Relaxed structures: P-4m2 AlInAs2(112) [zincblende (110)] on R3m MoS2(0001)

2 cells of AlInAs2(112) on 11 of MoS2(0001), with [11-1] along [41-50]; the film is strained by +2.6% and −3.6% in the plane and +0.8% along its normal. The learned potential PET-MAD placed the film on the substrate, for up to three pairs of terminations. DFT then relaxed up to 6 Å on each side of the interface, with the rest of the substrate held and the rest of the film rigid, and the same atoms of each slab alone.

The strained slab of P-4m2 AlInAs2(112) [zincblende (110)] alone (22 Al, 44 As and 22 In atoms), relaxed in r2SCAN+rVV10:
88
Lattice="-1.5888 8.2555 0 -11.1214 -2.7519 0 0 0 35.84" pbc="T T F"
As -8.12 5.862 7.126
As -2.559 7.238 7.127
As -7.547 1.932 7.293
As -1.986 3.308 7.293
In -5.862 0.029 7.859
In -0.301 1.405 7.859
Al -6.66 4.113 7.952
Al -1.1 5.489 7.952
In -9.398 5.623 9.437
In -3.837 6.999 9.438
Al -8.622 1.51 9.477
Al -3.061 2.885 9.477
As -10.412 3.176 9.502
As -4.852 4.552 9.502
As -9.631 -0.774 9.657
As -4.071 0.602 9.656
As -7.251 1.79 11.541
As -1.69 3.166 11.541
Al -11.015 -1.254 11.659
Al -5.454 0.122 11.659
In -11.836 2.866 11.687
In -6.276 4.242 11.687
As -8.093 6.108 11.699
As -2.532 7.484 11.7
As -9.62 -0.939 13.653
As -4.059 0.437 13.653
In -8.631 1.505 13.746
In -3.07 2.881 13.746
Al -9.426 5.65 13.735
Al -3.865 7.026 13.735
As -10.44 3.369 13.829
As -4.879 4.745 13.829
As -8.034 5.956 15.747
As -2.474 7.332 15.747
In -11.017 -1.231 15.84
In -5.456 0.145 15.84
Al -11.812 2.914 15.829
Al -6.251 4.29 15.829
As -7.265 2.009 15.923
As -1.705 3.385 15.923
As -10.42 3.22 17.84
As -4.86 4.596 17.84
Al -8.637 1.553 17.922
Al -3.076 2.929 17.922
In -9.431 5.664 17.934
In -3.87 7.04 17.934
As -9.652 -0.728 18.016
As -4.091 0.648 18.016
As -7.246 1.859 19.934
As -1.685 3.235 19.934
Al -11.023 -1.184 20.016
Al -5.463 0.192 20.016
In -11.817 2.927 20.028
In -6.257 4.303 20.028
As -8.066 6.167 20.11
As -2.505 7.543 20.11
As -9.632 -0.877 22.028
As -4.071 0.499 22.028
In -8.643 1.567 22.122
In -3.082 2.943 22.122
Al -9.437 5.711 22.11
Al -3.877 7.087 22.11
As -10.452 3.431 22.204
As -4.891 4.807 22.204
As -8.085 5.996 24.145
As -2.524 7.372 24.145
In -11.05 -1.196 24.187
In -5.489 0.18 24.187
Al -11.836 2.97 24.18
Al -6.275 4.346 24.18
As -7.292 2.061 24.313
As -1.732 3.437 24.313
As -10.425 3.288 26.182
As -4.864 4.664 26.182
As -9.668 -0.659 26.367
As -4.107 0.717 26.367
Al -8.645 1.617 26.363
Al -3.084 2.993 26.363
In -9.436 5.746 26.418
In -3.876 7.122 26.418
Al -5.893 0.167 27.914
Al -0.332 1.543 27.914
In -6.679 4.223 27.971
In -1.119 5.599 27.971
As -7.543 1.823 28.549
As -1.982 3.199 28.549
As -8.183 6.222 28.71
As -2.622 7.598 28.71
